Relaxed structures from a DFT study of these cases:
- bis(ethylbenzene)molybdenum adsorbed on a full inhibitor layer of trimethoxy(propyl)silane (bound by Si(nPr)(OMe)3 → SiC5H13O2* + CH3O*; 1.7 per nm²) on bare TiN(100)
- the reaction Mo(PhEt)2 → C16H19Mo* + H* (by C-H scission, on the surface's metal atoms; Mo(PhEt)2 = bis(ethylbenzene)molybdenum) at a full inhibitor layer of trimethoxy(propyl)silane (bound by Si(nPr)(OMe)3 → SiC5H13O2* + CH3O*; 1.7 per nm²) on bare TiN(100)
- the reaction Mo(PhEt)2 → Mo(PhEt)* + PhEt* (Mo(PhEt)2 = bis(ethylbenzene)molybdenum) at a full inhibitor layer of trimethoxy(propyl)silane (bound by Si(nPr)(OMe)3 → SiC5H13O2* + CH3O*; 1.7 per nm²) on bare TiN(100)
- the reaction [CH3O]* + Mo(PhEt)2 → [CH3O]Mo(PhEt)* + PhEt (Mo(PhEt)2 = bis(ethylbenzene)molybdenum) at a full inhibitor layer of trimethoxy(propyl)silane (bound by Si(nPr)(OMe)3 → SiC5H13O2* + CH3O*; 1.7 per nm²) on bare TiN(100)
- bis(ethylbenzene)molybdenum adsorbed on a full inhibitor layer of trimethoxy(propyl)silane (bound by Si(nPr)(OMe)3 → SiC5H13O2* + CH3O*; 1.7 per nm²), less one molecule per cell, on bare TiN(100)
- the reaction Mo(PhEt)2 → C16H19Mo* + H* (by C-H scission, on the surface's metal atoms; Mo(PhEt)2 = bis(ethylbenzene)molybdenum) at a full inhibitor layer of trimethoxy(propyl)silane (bound by Si(nPr)(OMe)3 → SiC5H13O2* + CH3O*; 1.7 per nm²), less one molecule per cell, on bare TiN(100)
- the reaction Mo(PhEt)2 → Mo(PhEt)* + PhEt* (Mo(PhEt)2 = bis(ethylbenzene)molybdenum) at a full inhibitor layer of trimethoxy(propyl)silane (bound by Si(nPr)(OMe)3 → SiC5H13O2* + CH3O*; 1.7 per nm²), less one molecule per cell, on bare TiN(100)
- the reaction [CH3O]* + Mo(PhEt)2 → [CH3O]Mo(PhEt)* + PhEt (Mo(PhEt)2 = bis(ethylbenzene)molybdenum) at a full inhibitor layer of trimethoxy(propyl)silane (bound by Si(nPr)(OMe)3 → SiC5H13O2* + CH3O*; 1.7 per nm²), less one molecule per cell, on bare TiN(100)

They can include metastable forms and reference structures, such as a clean host or a free molecule. Learned potentials proposed many of the starting structures, and made any amorphous part.

A slab (C28H52MoN80O6Si2Ti80), relaxed in r2SCAN+rVV10 with the first 80 atoms held:
249
Lattice="13.3585 0 0 0 13.3585 0 0 0 27.5" pbc="T T F"
N 0 0 6
N 6.679 0 6
Ti 4.676 0.668 6
Ti 11.355 0.668 6
N 2.672 1.336 6
N 9.351 1.336 6
Ti 0.668 2.004 6
Ti 7.347 2.004 6
N 5.343 2.672 6
N 12.023 2.672 6
Ti 3.34 3.34 6
Ti 10.019 3.34 6
N 1.336 4.008 6
N 8.015 4.008 6
Ti 6.011 4.676 6
Ti 12.691 4.676 6
N 4.008 5.343 6
N 10.687 5.343 6
Ti 2.004 6.011 6
Ti 8.683 6.011 6
N 0 6.679 6
N 6.679 6.679 6
Ti 4.676 7.347 6
Ti 11.355 7.347 6
N 2.672 8.015 6
N 9.351 8.015 6
Ti 0.668 8.683 6
Ti 7.347 8.683 6
N 5.343 9.351 6
N 12.023 9.351 6
Ti 3.34 10.019 6
Ti 10.019 10.019 6
N 1.336 10.687 6
N 8.015 10.687 6
Ti 6.011 11.355 6
Ti 12.691 11.355 6
N 4.008 12.023 6
N 10.687 12.023 6
Ti 2.004 12.691 6
Ti 8.683 12.691 6
Ti 0 0 8.112
Ti 6.679 0 8.112
N 4.676 0.668 8.112
N 11.355 0.668 8.112
Ti 2.672 1.336 8.112
Ti 9.351 1.336 8.112
N 0.668 2.004 8.112
N 7.347 2.004 8.112
Ti 5.343 2.672 8.112
Ti 12.023 2.672 8.112
N 3.34 3.34 8.112
N 10.019 3.34 8.112
Ti 1.336 4.008 8.112
Ti 8.015 4.008 8.112
N 6.011 4.676 8.112
N 12.691 4.676 8.112
Ti 4.008 5.343 8.112
Ti 10.687 5.343 8.112
N 2.004 6.011 8.112
N 8.683 6.011 8.112
Ti 0 6.679 8.112
Ti 6.679 6.679 8.112
N 4.676 7.347 8.112
N 11.355 7.347 8.112
Ti 2.672 8.015 8.112
Ti 9.351 8.015 8.112
N 0.668 8.683 8.112
N 7.347 8.683 8.112
Ti 5.343 9.351 8.112
Ti 12.023 9.351 8.112
N 3.34 10.019 8.112
N 10.019 10.019 8.112
Ti 1.336 10.687 8.112
Ti 8.015 10.687 8.112
N 6.011 11.355 8.112
N 12.691 11.355 8.112
Ti 4.008 12.023 8.112
Ti 10.687 12.023 8.112
N 2.004 12.691 8.112
N 8.683 12.691 8.112
N 6.687 0.003 10.244
Ti 11.345 0.638 10.206
Ti 4.687 0.678 10.238
N 2.67 1.34 10.239
N 9.346 1.336 10.235
Ti 0.665 2.004 10.204
Ti 7.334 1.997 10.192
N 5.345 2.671 10.243
N 12.028 2.668 10.235
Ti 10.021 3.333 10.229
Ti 3.36 3.356 10.227
N 1.339 4.006 10.234
N 8.004 3.999 10.24
Ti 5.981 4.669 10.22
Ti 12.694 4.702 10.221
N 10.689 5.349 10.237
Ti 2.016 6.009 10.218
Ti 8.683 6.008 10.231
N 0.006 6.68 10.235
N 6.676 6.677 10.229
Ti 4.671 7.322 10.2
Ti 11.36 7.353 10.189
N 2.672 8.017 10.233
N 9.357 8.021 10.243
Ti 0.644 8.673 10.239
Ti 7.349 8.683 10.214
N 5.345 9.348 10.235
N 12.021 9.349 10.248
Ti 3.346 10.014 10.207
Ti 10.047 10.037 10.222
N 1.332 10.684 10.238
N 8.019 10.686 10.237
Ti 12.667 11.35 10.223
Ti 6.012 11.378 10.231
N 4.005 12.024 10.234
Ti 2.004 12.688 10.208
Ti 8.696 12.692 10.223
N 0.001 13.357 10.235
N 4.004 5.344 10.267
N 10.685 12.022 10.264
Ti 2.647 1.306 12.222
Ti 9.452 1.321 12.225
Ti 12.049 2.684 12.218
Ti 1.354 3.982 12.221
Ti 8.042 4.093 12.22
Ti 10.658 5.254 12.22
Ti 6.658 6.675 12.22
Ti 2.685 8.035 12.217
Ti 9.247 8.023 12.23
Ti 5.358 9.372 12.226
Ti 1.365 10.686 12.218
Ti 8.036 10.682 12.222
Ti 3.985 12.015 12.223
Ti 13.342 13.346 12.226
Ti 5.212 2.734 12.286
N 6.021 4.68 12.329
Ti 0.126 6.634 12.27
N 4.678 7.375 12.321
Ti 12.05 9.479 12.294
N 10.008 10.006 12.346
N 8.681 12.694 12.337
Ti 6.642 13.225 12.284
N 4.662 0.661 12.371
N 11.369 0.683 12.356
N 0.667 1.997 12.385
N 3.315 3.332 12.386
N 10.024 3.332 12.403
N 12.694 4.668 12.371
N 2.011 6.017 12.379
N 8.674 6.012 12.406
N 0.676 8.692 12.367
N 7.339 8.683 12.398
N 3.339 10.017 12.375
N 6.004 11.338 12.406
N 12.712 11.363 12.37
N 2.002 12.687 12.391
Ti 3.989 5.389 12.501
Ti 10.663 12.026 12.525
N 7.383 2.028 12.685
N 11.302 7.308 12.698
Si 7.028 1.854 14.33
Si 11.693 7.424 14.341
O 4.169 5.525 14.413
O 10.641 12.003 14.409
O 6.797 0.21 14.505
O 5.563 2.621 14.504
O 13.217 6.742 14.526
O 11.903 9.064 14.522
H 9.707 1.056 14.627
H 5.82 6.778 14.569
H 13.011 4.705 14.912
H 8.662 7.266 14.881
H 4.029 8.607 14.946
H 9.527 10.38 15.026
H 11 3.124 15.138
H 6.074 5.096 15.1
C 5.328 5.907 15.062
H 8.566 3.491 15.178
H 1.266 5.419 15.183
H 2.425 10.522 15.185
C 9.69 11.449 15.249
H 8.718 11.962 15.158
H 4.919 13.008 15.181
C 0.191 5.579 15.29
H 10.507 5.615 15.449
H 12.524 10.795 15.392
H 6.23 11.841 15.448
H 3.937 1.763 15.455
C 8.293 2.485 15.534
H 4.039 3.55 15.481
C 5.972 12.899 15.455
C 9.547 1.595 15.575
C 4.606 2.622 15.562
H 0.303 9.412 15.574
C 12.612 9.723 15.57
C 10.602 6.692 15.658
C 4.168 9.345 15.732
C 9.209 7.302 15.833
H 11.686 1.689 15.918
C 10.822 2.357 15.9
C 3.253 10.418 15.878
H 5.121 6.235 16.09
H 9.303 8.36 16.096
H 9.391 0.786 16.293
H 13.306 5.734 16.342
H 10.006 11.523 16.301
H 5.11 2.571 16.531
H 7.886 2.632 16.541
H 5.944 8.393 16.518
H 12.155 9.476 16.534
H 6.132 13.303 16.459
H 8.265 5.519 16.621
H 2.901 5.867 16.619
H 11.145 6.747 16.613
C 5.25 9.217 16.634
H 10.751 2.861 16.869
C 8.402 6.568 16.897
C 3.433 11.359 16.922
H 7.411 7.004 17.034
H 0.98 7.524 17.05
H 2.729 12.175 17.041
H 8.097 10.178 17.067
C 3.027 5.809 17.704
C 5.43 10.134 17.704
H 2.425 3.721 17.783
C 4.515 11.216 17.828
H 4.085 5.598 17.881
H 8.917 6.593 17.862
C 1.549 7.87 17.906
Mo 3.324 9.295 17.868
H 7.74 11.696 17.883
C 7.868 10.622 18.038
H 1.118 4.855 18.138
H 0.312 9.629 18.225
C 2.184 4.666 18.275
C 2.684 7.129 18.333
C 1.172 9.067 18.566
C 6.606 9.993 18.627
H 4.633 11.923 18.645
H 8.731 10.475 18.691
H 6.782 8.93 18.816
H 2.36 4.548 19.347
C 3.439 7.626 19.428
H 6.368 10.452 19.591
C 1.938 9.549 19.653
H 4.319 7.079 19.752
C 3.078 8.828 20.083
H 1.662 10.475 20.144
H 3.678 9.201 20.905

A slab (C28H52MoN80O6Si2Ti80), relaxed in r2SCAN+rVV10 with the first 80 atoms held:
249
Lattice="13.3585 0 0 0 13.3585 0 0 0 27.5" pbc="T T F"
N 0 0 6
N 6.679 0 6
Ti 4.676 0.668 6
Ti 11.355 0.668 6
N 2.672 1.336 6
N 9.351 1.336 6
Ti 0.668 2.004 6
Ti 7.347 2.004 6
N 5.343 2.672 6
N 12.023 2.672 6
Ti 3.34 3.34 6
Ti 10.019 3.34 6
N 1.336 4.008 6
N 8.015 4.008 6
Ti 6.011 4.676 6
Ti 12.691 4.676 6
N 4.008 5.343 6
N 10.687 5.343 6
Ti 2.004 6.011 6
Ti 8.683 6.011 6
N 0 6.679 6
N 6.679 6.679 6
Ti 4.676 7.347 6
Ti 11.355 7.347 6
N 2.672 8.015 6
N 9.351 8.015 6
Ti 0.668 8.683 6
Ti 7.347 8.683 6
N 5.343 9.351 6
N 12.023 9.351 6
Ti 3.34 10.019 6
Ti 10.019 10.019 6
N 1.336 10.687 6
N 8.015 10.687 6
Ti 6.011 11.355 6
Ti 12.691 11.355 6
N 4.008 12.023 6
N 10.687 12.023 6
Ti 2.004 12.691 6
Ti 8.683 12.691 6
Ti 0 0 8.112
Ti 6.679 0 8.112
N 4.676 0.668 8.112
N 11.355 0.668 8.112
Ti 2.672 1.336 8.112
Ti 9.351 1.336 8.112
N 0.668 2.004 8.112
N 7.347 2.004 8.112
Ti 5.343 2.672 8.112
Ti 12.023 2.672 8.112
N 3.34 3.34 8.112
N 10.019 3.34 8.112
Ti 1.336 4.008 8.112
Ti 8.015 4.008 8.112
N 6.011 4.676 8.112
N 12.691 4.676 8.112
Ti 4.008 5.343 8.112
Ti 10.687 5.343 8.112
N 2.004 6.011 8.112
N 8.683 6.011 8.112
Ti 0 6.679 8.112
Ti 6.679 6.679 8.112
N 4.676 7.347 8.112
N 11.355 7.347 8.112
Ti 2.672 8.015 8.112
Ti 9.351 8.015 8.112
N 0.668 8.683 8.112
N 7.347 8.683 8.112
Ti 5.343 9.351 8.112
Ti 12.023 9.351 8.112
N 3.34 10.019 8.112
N 10.019 10.019 8.112
Ti 1.336 10.687 8.112
Ti 8.015 10.687 8.112
N 6.011 11.355 8.112
N 12.691 11.355 8.112
Ti 4.008 12.023 8.112
Ti 10.687 12.023 8.112
N 2.004 12.691 8.112
N 8.683 12.691 8.112
N 6.686 0.003 10.238
Ti 11.346 0.637 10.208
Ti 4.686 0.678 10.235
N 2.669 1.339 10.239
N 9.347 1.336 10.232
Ti 0.664 2.002 10.204
Ti 7.335 1.998 10.201
N 5.343 2.672 10.238
N 12.029 2.666 10.235
Ti 10.023 3.332 10.227
Ti 3.358 3.358 10.223
N 1.339 4.006 10.235
N 8.005 4 10.237
Ti 5.98 4.67 10.22
Ti 12.696 4.7 10.221
N 10.691 5.348 10.234
Ti 2.016 6.013 10.221
Ti 8.684 6.008 10.228
N 0.007 6.681 10.234
N 6.675 6.678 10.23
Ti 4.668 7.322 10.202
Ti 11.361 7.353 10.2
N 2.672 8.018 10.234
N 9.357 8.021 10.24
Ti 0.646 8.676 10.244
Ti 7.35 8.683 10.213
N 5.344 9.348 10.236
Ti 3.342 10.014 10.206
Ti 10.046 10.039 10.219
N 1.331 10.684 10.241
N 8.018 10.686 10.234
Ti 12.668 11.348 10.232
Ti 6.011 11.378 10.232
N 4.004 12.024 10.234
Ti 2.002 12.684 10.211
Ti 8.696 12.692 10.219
N 0.001 13.355 10.237
N 4.003 5.345 10.266
N 12.021 9.35 10.256
N 10.686 12.022 10.266
Ti 2.646 1.306 12.221
Ti 9.454 1.321 12.221
Ti 12.05 2.683 12.219
Ti 1.353 3.981 12.221
Ti 8.044 4.097 12.214
Ti 10.662 5.248 12.215
Ti 6.657 6.676 12.218
Ti 2.692 8.042 12.226
Ti 9.248 8.025 12.225
Ti 5.357 9.37 12.226
Ti 1.369 10.686 12.234
Ti 8.034 10.682 12.218
Ti 3.984 12.015 12.224
Ti 13.34 13.345 12.229
Ti 5.209 2.734 12.277
N 6.021 4.681 12.331
Ti 0.127 6.633 12.27
N 4.682 7.373 12.333
Ti 12.044 9.481 12.303
N 10.005 10.005 12.336
N 8.679 12.697 12.325
Ti 6.643 13.228 12.274
N 4.663 0.662 12.371
N 11.368 0.679 12.363
N 0.667 1.996 12.386
N 3.313 3.329 12.378
N 10.023 3.33 12.402
N 12.695 4.665 12.377
N 2.012 6.018 12.383
N 8.676 6.014 12.401
N 0.669 8.692 12.358
N 7.339 8.683 12.401
N 3.345 10.021 12.356
N 6.004 11.339 12.409
N 12.707 11.365 12.386
N 2.003 12.69 12.387
Ti 3.987 5.388 12.499
Ti 10.656 12.025 12.527
N 7.381 2.035 12.657
N 11.311 7.303 12.675
Si 7.04 1.876 14.304
Si 11.658 7.372 14.331
O 4.132 5.464 14.419
O 10.546 11.97 14.42
O 6.838 0.229 14.484
O 5.562 2.61 14.491
O 13.216 6.767 14.497
H 9.706 1.051 14.615
O 11.765 9.006 14.583
H 5.763 6.705 14.74
H 8.619 6.924 14.847
H 1.447 8.644 14.818
H 8.545 11.937 14.914
H 6.054 4.973 15.02
H 9.372 10.357 14.962
H 11.044 3.087 15.128
H 8.602 3.507 15.132
H 13.258 4.771 15.074
C 5.294 5.766 15.107
H 1.433 5.679 15.204
C 9.496 11.438 15.156
H 4.976 13.036 15.195
C 0.351 5.731 15.346
C 2.176 9.294 15.294
H 0.861 11.029 15.316
H 3.927 1.692 15.364
H 10.573 5.476 15.432
H 3.706 7.764 15.41
H 6.27 11.839 15.356
C 6.034 12.9 15.428
C 8.31 2.512 15.5
C 4.585 2.55 15.529
H 4.008 3.473 15.481
C 9.546 1.598 15.558
C 10.599 6.558 15.628
C 3.456 8.795 15.641
H 6.388 9.188 15.626
C 1.841 10.64 15.576
H 12.004 10.679 15.722
C 9.168 7.084 15.784
H 11.679 1.644 15.936
C 10.833 2.334 15.896
C 12.021 9.599 15.858
H 9.181 8.167 15.952
H 5.089 5.92 16.177
H 12.988 9.274 16.246
H 9.668 11.559 16.237
H 9.365 0.795 16.278
C 4.414 9.635 16.279
C 2.764 11.471 16.256
H 0.128 5.959 16.391
H 6.241 13.253 16.444
H 5.071 2.455 16.504
H 7.9 2.68 16.503
H 2.493 12.492 16.506
H 11.131 6.656 16.586
C 5.797 9.107 16.553
H 11.228 9.32 16.561
C 4.039 10.961 16.612
H 5.709 8.035 16.745
H 8.399 5.312 16.763
H 10.758 2.851 16.857
C 8.429 6.393 16.924
H 7.4 6.744 17.01
H 4.725 11.588 17.166
Mo 2.482 9.617 17.537
H 6.814 10.807 17.469
H 2.392 6.092 17.553
C 6.555 9.771 17.693
H 8.929 6.571 17.88
H 7.49 9.24 17.885
H 0.275 7.546 18.061
H 4.769 6.597 18.318
C 0.981 8.226 18.531
H 12.955 9.903 18.545
H 4.284 4.918 18.55
C 2.637 6.314 18.596
H 5.961 9.762 18.61
C 0.592 9.563 18.804
C 4.087 5.943 18.867
C 2.277 7.755 18.871
H 1.984 5.676 19.205
C 1.503 10.452 19.423
C 3.181 8.662 19.483
H 1.213 11.477 19.622
H 4.178 8.334 19.745
C 2.801 10.002 19.755
H 4.331 6.017 19.929
H 3.51 10.68 20.216

A slab (C12H32N80O6Si2Ti80), relaxed in r2SCAN+rVV10 with the first 80 atoms held:
212
Lattice="13.3585 0 0 0 13.3585 0 0 0 25" pbc="T T F"
N 0 0 6
N 6.679 0 6
Ti 4.676 0.668 6
Ti 11.355 0.668 6
N 2.672 1.336 6
N 9.351 1.336 6
Ti 0.668 2.004 6
Ti 7.347 2.004 6
N 5.343 2.672 6
N 12.023 2.672 6
Ti 3.34 3.34 6
Ti 10.019 3.34 6
N 1.336 4.008 6
N 8.015 4.008 6
Ti 6.011 4.676 6
Ti 12.691 4.676 6
N 4.008 5.343 6
N 10.687 5.343 6
Ti 2.004 6.011 6
Ti 8.683 6.011 6
N 0 6.679 6
N 6.679 6.679 6
Ti 4.676 7.347 6
Ti 11.355 7.347 6
N 2.672 8.015 6
N 9.351 8.015 6
Ti 0.668 8.683 6
Ti 7.347 8.683 6
N 5.343 9.351 6
N 12.023 9.351 6
Ti 3.34 10.019 6
Ti 10.019 10.019 6
N 1.336 10.687 6
N 8.015 10.687 6
Ti 6.011 11.355 6
Ti 12.691 11.355 6
N 4.008 12.023 6
N 10.687 12.023 6
Ti 2.004 12.691 6
Ti 8.683 12.691 6
Ti 0 0 8.112
Ti 6.679 0 8.112
N 4.676 0.668 8.112
N 11.355 0.668 8.112
Ti 2.672 1.336 8.112
Ti 9.351 1.336 8.112
N 0.668 2.004 8.112
N 7.347 2.004 8.112
Ti 5.343 2.672 8.112
Ti 12.023 2.672 8.112
N 3.34 3.34 8.112
N 10.019 3.34 8.112
Ti 1.336 4.008 8.112
Ti 8.015 4.008 8.112
N 6.011 4.676 8.112
N 12.691 4.676 8.112
Ti 4.008 5.343 8.112
Ti 10.687 5.343 8.112
N 2.004 6.011 8.112
N 8.683 6.011 8.112
Ti 0 6.679 8.112
Ti 6.679 6.679 8.112
N 4.676 7.347 8.112
N 11.355 7.347 8.112
Ti 2.672 8.015 8.112
Ti 9.351 8.015 8.112
N 0.668 8.683 8.112
N 7.347 8.683 8.112
Ti 5.343 9.351 8.112
Ti 12.023 9.351 8.112
N 3.34 10.019 8.112
N 10.019 10.019 8.112
Ti 1.336 10.687 8.112
Ti 8.015 10.687 8.112
N 6.011 11.355 8.112
N 12.691 11.355 8.112
Ti 4.008 12.023 8.112
Ti 10.687 12.023 8.112
N 2.004 12.691 8.112
N 8.683 12.691 8.112
N 6.685 0.002 10.243
Ti 11.348 0.636 10.206
Ti 4.687 0.677 10.235
N 2.669 1.34 10.237
N 9.347 1.336 10.236
Ti 0.665 2.003 10.203
Ti 7.334 1.997 10.205
N 5.343 2.671 10.24
N 12.028 2.668 10.236
Ti 10.023 3.338 10.225
Ti 3.359 3.357 10.221
N 1.338 4.006 10.233
N 8.005 4.001 10.238
Ti 5.979 4.67 10.22
Ti 12.695 4.703 10.222
N 10.691 5.351 10.237
Ti 2.016 6.01 10.215
Ti 8.685 6.01 10.231
N 0.006 6.68 10.237
N 6.676 6.678 10.232
Ti 4.669 7.318 10.201
Ti 11.36 7.355 10.192
N 2.672 8.016 10.236
N 9.358 8.022 10.24
Ti 0.644 8.673 10.241
Ti 7.35 8.683 10.214
N 5.344 9.346 10.235
N 12.021 9.35 10.247
Ti 3.344 10.012 10.206
Ti 10.047 10.037 10.225
N 1.332 10.683 10.238
N 8.018 10.685 10.236
Ti 6.011 11.376 10.228
Ti 12.667 11.35 10.227
N 4.003 12.022 10.234
Ti 2.002 12.688 10.208
Ti 8.691 12.691 10.222
N 0.001 13.356 10.232
N 4.003 5.343 10.264
N 10.684 12.023 10.269
Ti 2.649 1.306 12.219
Ti 9.449 1.324 12.214
Ti 12.048 2.687 12.219
Ti 1.353 3.98 12.219
Ti 8.045 4.096 12.216
Ti 10.66 5.254 12.222
Ti 6.656 6.672 12.219
Ti 2.691 8.033 12.222
Ti 9.248 8.027 12.23
Ti 5.358 9.367 12.222
Ti 1.368 10.686 12.219
Ti 8.037 10.682 12.219
Ti 3.984 12.015 12.222
Ti 13.345 13.349 12.223
N 11.365 0.685 12.345
Ti 5.22 2.733 12.281
N 6.02 4.681 12.336
Ti 0.125 6.627 12.271
N 4.679 7.366 12.338
Ti 12.048 9.486 12.294
N 8.672 12.7 12.346
Ti 6.629 13.224 12.282
N 4.663 0.661 12.364
N 0.667 1.997 12.384
N 3.317 3.326 12.372
N 10.025 3.331 12.406
N 12.696 4.667 12.377
N 2.01 6.014 12.373
N 8.676 6.015 12.403
N 0.679 8.692 12.362
N 7.336 8.682 12.394
N 3.341 10.015 12.386
N 10.007 10.014 12.361
N 6.002 11.334 12.403
N 12.711 11.367 12.375
N 2.003 12.688 12.387
Ti 3.986 5.378 12.524
Ti 10.655 12.029 12.53
N 7.382 2.029 12.651
N 11.308 7.316 12.689
Si 7.061 1.843 14.306
Si 11.698 7.45 14.33
O 4.088 5.421 14.418
O 10.734 12.146 14.426
O 5.584 2.596 14.487
O 13.204 6.75 14.517
O 11.956 9.086 14.513
O 6.762 0.22 14.56
H 8.718 7.618 14.69
H 5.55 6.808 14.887
H 8.558 12.61 15.034
H 12.572 12.955 14.954
H 11.19 0.682 15.133
H 4.092 1.321 15.147
H 8.721 3.431 15.098
H 13.084 4.764 15.124
H 6.021 5.098 15.061
H 1.327 5.548 15.24
C 5.182 5.803 15.176
C 11.494 12.982 15.221
H 3.803 3.085 15.329
H 0.5 9.343 15.295
H 7.051 11.716 15.346
C 4.538 2.285 15.409
C 0.253 5.687 15.381
H 10.29 5.776 15.435
H 12.747 10.744 15.387
C 7.529 12.695 15.392
C 8.304 2.506 15.522
C 12.829 9.664 15.481
H 9.156 1.813 15.562
C 10.514 6.836 15.624
C 9.211 7.643 15.674
H 9.439 8.696 15.871
H 4.929 5.855 16.246
H 11.419 12.693 16.28
H 4.932 2.238 16.427
H 0.053 5.953 16.422
H 7.511 13.05 16.425
H 7.94 6.081 16.468
H 12.527 9.362 16.488
H 11.003 6.865 16.607
C 8.225 7.11 16.704
H 7.312 7.708 16.732
C 7.787 2.785 16.939
H 6.997 3.542 16.889
H 7.322 1.886 17.357
H 9.357 4.172 17.485
H 8.667 7.113 17.704
C 8.896 3.259 17.869
H 9.68 2.502 17.952
H 8.52 3.469 18.873
